Relaxed surfaces of ScTeSe4 (C2/m)

Miller indices refer to the conventional cell with roughly a = 12.3 Å, b = 3.9 Å, c = 6.8 Å, beta = 92.2°. A slab's termination, or an adsorbate's site, needn't be the most stable one. Unless it was free, the lattice is the bulk crystal's, which may come from another functional.

A (100) slab (2 Sc, 8 Se and 2 Te atoms), relaxed in RPBE:
12
Lattice="3.8277 0 0 0 6.7593 0 0 0 24.1773" pbc="T T F"
Se 0 2.447 6.251
Se 1.914 5.902 6.298
Sc 0 0.262 7.896
Te 1.914 3.643 7.897
Se 1.914 1.382 9.494
Se 0 4.838 9.544
Se 1.914 2.61 14.634
Se 0 6.066 14.684
Sc 1.914 0.427 16.281
Te 0 3.805 16.28
Se 0 1.547 17.879
Se 1.914 5.002 17.927

A (100) slab with O added as an adsorbate (1 O, 4 Sc, 16 Se and 4 Te atoms), relaxed in RPBE with the first 12 atoms held:
25
Lattice="-7.6554 0 0 -3.8277 -6.7593 0 0 0 24.1773" pbc="T T F"
Se -7.655 -4.313 5.001
Se -3.828 -4.313 5.001
Se -5.742 -0.858 5.048
Se -1.914 -0.858 5.048
Sc -7.655 -6.497 6.646
Sc -3.828 -6.497 6.646
Te -5.742 -3.116 6.647
Te -1.914 -3.116 6.647
Se -9.569 -5.377 8.244
Se -5.742 -5.377 8.244
Se -7.655 -1.922 8.294
Se -3.828 -1.922 8.294
Se -4.202 -1.639 13.178
Se -2.888 -4.16 13.313
Se -6.691 -4.17 13.434
Se -0.892 -0.616 13.365
O -4.943 -0.053 13.899
Sc -6.909 -6.494 14.841
Sc -10.448 -6.357 14.975
Te -8.637 -2.943 14.998
Te -4.826 -3.302 15.263
Se -8.668 -5.13 16.617
Se -6.682 -1.78 16.623
Se -4.933 -5.597 16.666
Se -2.903 -1.772 16.682

A (100) slab with O added as an adsorbate (1 O, 4 Sc, 16 Se and 4 Te atoms), relaxed in RPBE with the first 12 atoms held:
25
Lattice="-7.6554 0 0 -3.8277 -6.7593 0 0 0 24.1773" pbc="T T F"
Se -7.655 -4.313 5.001
Se -3.828 -4.313 5.001
Se -5.742 -0.858 5.048
Se -1.914 -0.858 5.048
Sc -7.655 -6.497 6.646
Sc -3.828 -6.497 6.646
Te -5.742 -3.116 6.647
Te -1.914 -3.116 6.647
Se -9.569 -5.377 8.244
Se -5.742 -5.377 8.244
Se -7.655 -1.922 8.294
Se -3.828 -1.922 8.294
Se -9.569 -4.462 13.308
Se -5.742 -4.282 13.53
Se -7.649 -0.928 13.716
Se -3.834 -0.928 13.716
Te -7.715 -3.143 15.072
Te -3.768 -3.143 15.072
Sc -5.742 -6.454 15.192
Sc -9.569 -6.413 15.46
O -9.569 -4.728 16.453
Se -5.742 -2.159 16.762
Se -7.543 -5.872 17.217
Se -3.94 -5.872 17.217
Se -1.914 -0.78 17.623

A (100) slab with O added as an adsorbate (1 O, 4 Sc, 16 Se and 4 Te atoms), relaxed in RPBE with the first 12 atoms held:
25
Lattice="-7.6554 0 0 -3.8277 -6.7593 0 0 0 24.1773" pbc="T T F"
Se -7.655 -4.313 5.001
Se -3.828 -4.313 5.001
Se -5.742 -0.858 5.048
Se -1.914 -0.858 5.048
Sc -7.655 -6.497 6.646
Sc -3.828 -6.497 6.646
Te -5.742 -3.116 6.647
Te -1.914 -3.116 6.647
Se -9.569 -5.377 8.244
Se -5.742 -5.377 8.244
Se -7.655 -1.922 8.294
Se -3.828 -1.922 8.294
Se -5.064 -4.42 11.585
Se -6.294 -6.28 12.488
Se -8.171 -3.2 12.797
Se -9.978 -6.638 12.92
O -4.473 -3.636 13.164
Sc -4.324 -5.322 14.26
Te -2.194 -2.181 14.419
Sc -8.157 -5.394 14.451
Te -6.122 -1.978 14.714
Se -2.43 -4.205 15.998
Se -8.153 -0.898 16.046
Se -6.186 -4.503 16.057
Se -4.408 -0.698 16.247

A (100) slab with CO added as an adsorbate (1 C, 1 O, 4 Sc, 16 Se and 4 Te atoms), relaxed in RPBE with the first 12 atoms held:
26
Lattice="-7.6554 0 0 -3.8277 -6.7593 0 0 0 24.1773" pbc="T T F"
Se -7.655 -4.313 5.001
Se -3.828 -4.313 5.001
Se -5.742 -0.858 5.048
Se -1.914 -0.858 5.048
Sc -7.655 -6.497 6.646
Sc -3.828 -6.497 6.646
Te -5.742 -3.116 6.647
Te -1.914 -3.116 6.647
Se -9.569 -5.377 8.244
Se -5.742 -5.377 8.244
Se -7.655 -1.922 8.294
Se -3.828 -1.922 8.294
Se -3.834 -0.399 13.071
Se -9.593 -3.66 13.239
Se -5.731 -3.66 13.239
Se -7.662 -0.07 13.314
Sc -9.423 -5.932 14.66
Sc -5.901 -5.932 14.661
Te -3.835 -2.317 14.82
Te -7.662 -2.45 14.854
Se -7.662 -4.796 16.348
Se -5.772 -1.13 16.487
Se -1.896 -1.131 16.487
Se -4.249 -4.352 20.092
C -2.546 -4.294 20.352
O -9.046 -4.254 20.53

A (100) slab with CO added as an adsorbate (1 C, 1 O, 4 Sc, 16 Se and 4 Te atoms), relaxed in RPBE with the first 12 atoms held:
26
Lattice="-7.6554 0 0 -3.8277 -6.7593 0 0 0 24.1773" pbc="T T F"
Se -7.655 -4.313 5.001
Se -3.828 -4.313 5.001
Se -5.742 -0.858 5.048
Se -1.914 -0.858 5.048
Sc -7.655 -6.497 6.646
Sc -3.828 -6.497 6.646
Te -5.742 -3.116 6.647
Te -1.914 -3.116 6.647
Se -9.569 -5.377 8.244
Se -5.742 -5.377 8.244
Se -7.655 -1.922 8.294
Se -3.828 -1.922 8.294
Se -9.699 -4.159 13.132
Se -5.979 -3.988 13.246
Se -4.011 -0.538 13.2
Se -7.872 -0.54 13.45
Te -3.91 -2.836 14.372
Sc -9.761 -6.31 14.994
Sc -5.959 -6.193 14.986
Te -7.742 -2.741 15.127
Se -7.879 -5.161 16.531
Se -5.78 -1.732 16.538
Se -4.066 -5.269 16.812
Se -1.952 -1.451 16.903
C -0.743 -0.101 17.875
O -0.485 -0.253 19.026

A (100) slab (4 Sc, 16 Se and 4 Te atoms), relaxed in RPBE with the first 12 atoms held:
24
Lattice="-7.6554 0 0 -3.8277 -6.7593 0 0 0 24.1773" pbc="T T F"
Se -7.655 -4.313 5.001
Se -3.828 -4.313 5.001
Se -5.742 -0.858 5.048
Se -1.914 -0.858 5.048
Sc -7.655 -6.497 6.646
Sc -3.828 -6.497 6.646
Te -5.742 -3.116 6.647
Te -1.914 -3.116 6.647
Se -9.569 -5.377 8.244
Se -5.742 -5.377 8.244
Se -7.655 -1.922 8.294
Se -3.828 -1.922 8.294
Se -8.896 -4.207 13.271
Se -5.069 -4.207 13.272
Se -6.983 -0.745 13.316
Se -3.154 -0.746 13.317
Sc -8.897 -6.385 14.917
Sc -5.069 -6.385 14.918
Te -6.98 -3.006 14.915
Te -3.151 -3.007 14.917
Se -6.984 -5.264 16.517
Se -3.154 -5.265 16.518
Se -5.069 -1.806 16.562
Se -1.241 -1.806 16.562

A (100) slab with H added as an adsorbate (1 H, 4 Sc, 16 Se and 4 Te atoms), relaxed in RPBE with the first 12 atoms held:
25
Lattice="-7.6554 0 0 -3.8277 -6.7593 0 0 0 24.1773" pbc="T T F"
Se -7.655 -4.313 5.001
Se -3.828 -4.313 5.001
Se -5.742 -0.858 5.048
Se -1.914 -0.858 5.048
Sc -7.655 -6.497 6.646
Sc -3.828 -6.497 6.646
Te -5.742 -3.116 6.647
Te -1.914 -3.116 6.647
Se -9.569 -5.377 8.244
Se -5.742 -5.377 8.244
Se -7.655 -1.922 8.294
Se -3.828 -1.922 8.294
Se -9.542 -4.02 13.247
Se -5.769 -4.02 13.247
Se -3.828 -0.463 13.27
Se -7.655 -0.443 13.408
Te -3.828 -2.641 14.676
Te -7.655 -2.765 14.907
Sc -9.552 -6.147 15.003
Sc -5.759 -6.147 15.003
Se -7.655 -5.015 16.539
Se -5.722 -1.615 16.538
Se -1.934 -1.615 16.538
Se -3.828 -5.4 16.895
H -3.828 -3.936 17.145

A (100) slab with H added as an adsorbate (1 H, 4 Sc, 16 Se and 4 Te atoms), relaxed in RPBE with the first 12 atoms held:
25
Lattice="-7.6554 0 0 -3.8277 -6.7593 0 0 0 24.1773" pbc="T T F"
Se -7.655 -4.313 5.001
Se -3.828 -4.313 5.001
Se -5.742 -0.858 5.048
Se -1.914 -0.858 5.048
Sc -7.655 -6.497 6.646
Sc -3.828 -6.497 6.646
Te -5.742 -3.116 6.647
Te -1.914 -3.116 6.647
Se -9.569 -5.377 8.244
Se -5.742 -5.377 8.244
Se -7.655 -1.922 8.294
Se -3.828 -1.922 8.294
Se -6.447 -4.318 13.364
Se -2.74 -4.319 13.365
Se -0.769 -0.86 13.369
Se -4.598 -0.711 13.584
Te -8.426 -3.052 14.89
Sc -10.465 -6.493 15.048
Sc -6.385 -6.49 15.044
Te -4.6 -3.071 15.032
Se -8.428 -5.54 16.651
Se -4.597 -5.328 16.663
Se -6.576 -1.934 16.657
Se -2.635 -1.925 16.657
H -8.438 -4.554 17.754

A (100) slab with OH added as an adsorbate (1 H, 1 O, 4 Sc, 16 Se and 4 Te atoms), relaxed in RPBE with the first 12 atoms held:
26
Lattice="-7.6554 0 0 -3.8277 -6.7593 0 0 0 24.1773" pbc="T T F"
Se -7.655 -4.313 5.001
Se -3.828 -4.313 5.001
Se -5.742 -0.858 5.048
Se -1.914 -0.858 5.048
Sc -7.655 -6.497 6.646
Sc -3.828 -6.497 6.646
Te -5.742 -3.116 6.647
Te -1.914 -3.116 6.647
Se -9.569 -5.377 8.244
Se -5.742 -5.377 8.244
Se -7.655 -1.922 8.294
Se -3.828 -1.922 8.294
Se -9.569 -3.586 13.322
Se -5.742 -3.557 13.269
Se -7.589 -0.115 13.372
Se -3.894 -0.115 13.372
Sc -5.742 -5.871 14.791
Te -7.619 -2.321 14.916
Te -3.864 -2.321 14.916
Sc -9.569 -5.72 15.023
Se -1.914 -1.176 16.558
Se -5.742 -1.129 16.588
O -9.569 -4.63 16.659
Se -6.932 -4.538 16.821
Se -4.551 -4.538 16.821
H -9.569 -4.766 17.616

A (100) slab with OH added as an adsorbate (1 H, 1 O, 4 Sc, 16 Se and 4 Te atoms), relaxed in RPBE with the first 12 atoms held:
26
Lattice="-7.6554 0 0 -3.8277 -6.7593 0 0 0 24.1773" pbc="T T F"
Se -7.655 -4.313 5.001
Se -3.828 -4.313 5.001
Se -5.742 -0.858 5.048
Se -1.914 -0.858 5.048
Sc -7.655 -6.497 6.646
Sc -3.828 -6.497 6.646
Te -5.742 -3.116 6.647
Te -1.914 -3.116 6.647
Se -9.569 -5.377 8.244
Se -5.742 -5.377 8.244
Se -7.655 -1.922 8.294
Se -3.828 -1.922 8.294
Se -7.655 -6.339 13.137
Se -9.465 -3.75 13.287
Se -5.846 -3.75 13.287
Se -7.655 -0.266 13.464
Te -3.828 -2.014 14.065
Te -7.655 -2.596 14.999
Sc -9.73 -5.806 15.134
Sc -5.581 -5.806 15.134
O -3.828 -5.03 15.984
Se -7.655 -4.86 16.618
Se -5.742 -1.327 16.774
Se -1.913 -1.327 16.774
H -3.828 -4.622 16.866
Se -7.655 -0.965 18.242

A (401) slab (5 Sc, 20 Se and 5 Te atoms), relaxed in r2SCAN+rVV10 with the first 12 atoms held:
30
Lattice="3.8277 0 0 -1.9139 15.422 0 0 0 28.7399" pbc="T T F"
Se 1.914 14.026 12.145
Sc 1.914 9.195 12.427
Se 1.914 4.364 12.709
Se 0 10.808 13.402
Te 0 6.081 13.742
Se 0 1.354 14.081
Se 1.914 7.799 14.775
Sc 1.914 2.968 15.056
Se 0 13.559 15.338
Se 0 4.581 16.031
Te 1.914 15.276 16.371
Se 1.914 10.549 16.71
Se 0 1.383 7.504
Te 1.914 3.07 8.764
Se 0 13.728 8.784
Se 0 4.796 9.566
Sc 1.914 15.328 9.711
Se 1.914 10.571 10.095
Se 1.914 1.569 10.827
Te 0 12.31 11.086
Se 0 7.533 11.473
Se 1.914 1.592 17.376
Se 0 7.652 17.577
Sc 0 12.276 17.755
Sc 0 5.288 18.734
Se 1.914 13.848 18.703
Te 1.914 9.175 18.844
Se 1.914 3.641 19.52
Se 0 10.807 20.018
Se 1.914 5.876 20.487

A (100) slab (3 Sc, 12 Se and 3 Te atoms), relaxed in r2SCAN+rVV10:
18
Lattice="3.8248 0 0 0 6.7548 0 0 0 30.1365" pbc="T T F"
Se 0 2.196 7.448
Se 1.912 5.653 7.538
Te 1.912 3.393 9.045
Sc 0 0.008 9.069
Se 1.912 1.135 10.606
Se 0 4.552 10.673
Se 1.912 2.894 13.446
Se 0 6.343 13.538
Sc 1.912 0.696 15.068
Te 0 4.073 15.068
Se 0 1.804 16.598
Se 1.912 5.253 16.69
Se 1.912 0.256 19.531
Se 0 3.594 19.463
Sc 0 1.383 21.068
Te 1.912 4.754 21.091
Se 1.912 2.494 22.599
Se 0 5.951 22.688

A (40-1) slab (20 Sc, 80 Se and 20 Te atoms), relaxed in r2SCAN+rVV10 with the first 52 atoms held:
120
Lattice="15.2992 0 0 -5.7372 14.1485 0 0 0 30.0603" pbc="T T F"
Sc 0 0 12.166
Sc 3.825 0 12.166
Sc 7.65 0 12.166
Sc 11.474 0 12.166
Se 0 2.677 12.701
Se 3.825 2.677 12.701
Se 7.65 2.677 12.701
Se 11.474 2.677 12.701
Se 0 8.387 13.178
Se 3.825 8.387 13.178
Se 7.65 8.387 13.178
Se 11.474 8.387 13.178
Te -3.825 11.09 13.598
Te 0 11.09 13.598
Te 3.825 11.09 13.598
Te 7.65 11.09 13.598
Se -3.825 13.793 14.018
Se 0 13.793 14.018
Se 3.825 13.793 14.018
Se 7.65 13.793 14.018
Se -1.912 5.354 14.495
Se 1.912 5.354 14.495
Se 5.737 5.354 14.495
Se 9.562 5.354 14.495
Sc -1.912 8.031 15.03
Sc 1.912 8.031 15.03
Sc 5.737 8.031 15.03
Sc 9.562 8.031 15.03
Se -1.912 10.708 15.565
Se 1.912 10.708 15.565
Se 5.737 10.708 15.565
Se 9.562 10.708 15.565
Se 0 2.269 16.042
Se 3.825 2.269 16.042
Se 7.65 2.269 16.042
Se 11.474 2.269 16.042
Te 0 4.972 16.462
Te 3.825 4.972 16.462
Te 7.65 4.972 16.462
Te 11.474 4.972 16.462
Se 0 7.675 16.882
Se 3.825 7.675 16.882
Se 7.65 7.675 16.882
Se 11.474 7.675 16.882
Se -3.825 13.385 17.359
Se 0 13.385 17.359
Se 3.825 13.385 17.359
Se 7.65 13.385 17.359
Sc 1.912 1.913 17.894
Sc 5.737 1.913 17.894
Sc 9.562 1.913 17.894
Sc 13.387 1.913 17.894
Se -1.553 6.579 7.52
Se 10.564 7.966 7.657
Se 1.902 7.545 8.014
Se 5.443 7.589 7.965
Se 8.235 8.261 8.128
Se 3.798 3.466 8.735
Se 11.488 3.506 8.718
Se 7.598 3.65 8.738
Se -1.305 8.635 8.653
Se 0.065 3.66 8.814
Se 3.663 8.636 9.202
Sc 11.596 6.059 9.403
Sc 3.759 5.988 9.496
Sc 7.483 6.18 9.549
Sc 0.028 6.227 9.64
Se -3.541 8.84 9.576
Se 1.907 0.349 10.291
Se 5.742 0.348 10.294
Se 9.558 0.397 10.29
Se 13.39 0.36 10.297
Te 1.902 3.001 10.727
Te 5.736 3.003 10.745
Te 9.556 3.054 10.703
Te 13.386 3.021 10.752
Se 9.577 5.91 11.052
Se 1.943 5.75 11.342
Se -1.94 5.804 11.285
Se 5.636 5.784 11.297
Se -1.906 11.471 11.616
Se 1.92 11.469 11.629
Se 5.731 11.469 11.631
Se 9.561 11.473 11.628
Se 5.685 4.55 18.441
Se 13.414 4.513 18.422
Se 1.911 4.588 18.442
Se 9.545 4.55 18.507
Se 9.543 10.361 18.868
Se -1.902 10.483 18.904
Se 1.925 10.204 18.997
Se 5.667 10.274 18.987
Te -1.922 13.117 19.321
Te 5.723 13.11 19.329
Te 1.901 13.093 19.354
Te 9.552 13.118 19.354
Se 12.099 7.419 19.521
Se 7.271 7.503 19.518
Se -0.618 7.446 19.687
Se 0.001 1.617 19.774
Se 7.647 1.572 19.776
Se 11.475 1.589 19.777
Se 3.822 1.658 19.762
Te 9.494 6.685 20.6
Se 3.792 7.163 20.583
Sc -3.864 10.034 20.636
Sc -0.008 10.045 20.726
Sc 7.66 10.075 20.681
Sc 3.785 10.134 20.805
Se -3.837 12.602 21.324
Se -0.043 12.645 21.325
Se 7.691 12.635 21.342
Se 3.819 12.689 21.37
Te -1.931 7.179 21.974
Te 5.951 7.258 22.039
Se 9.561 8.745 22.222
Te 2.038 7.238 22.427
Se -1.997 9.599 22.664
Se 5.801 9.651 22.75
Se 1.839 9.735 22.761
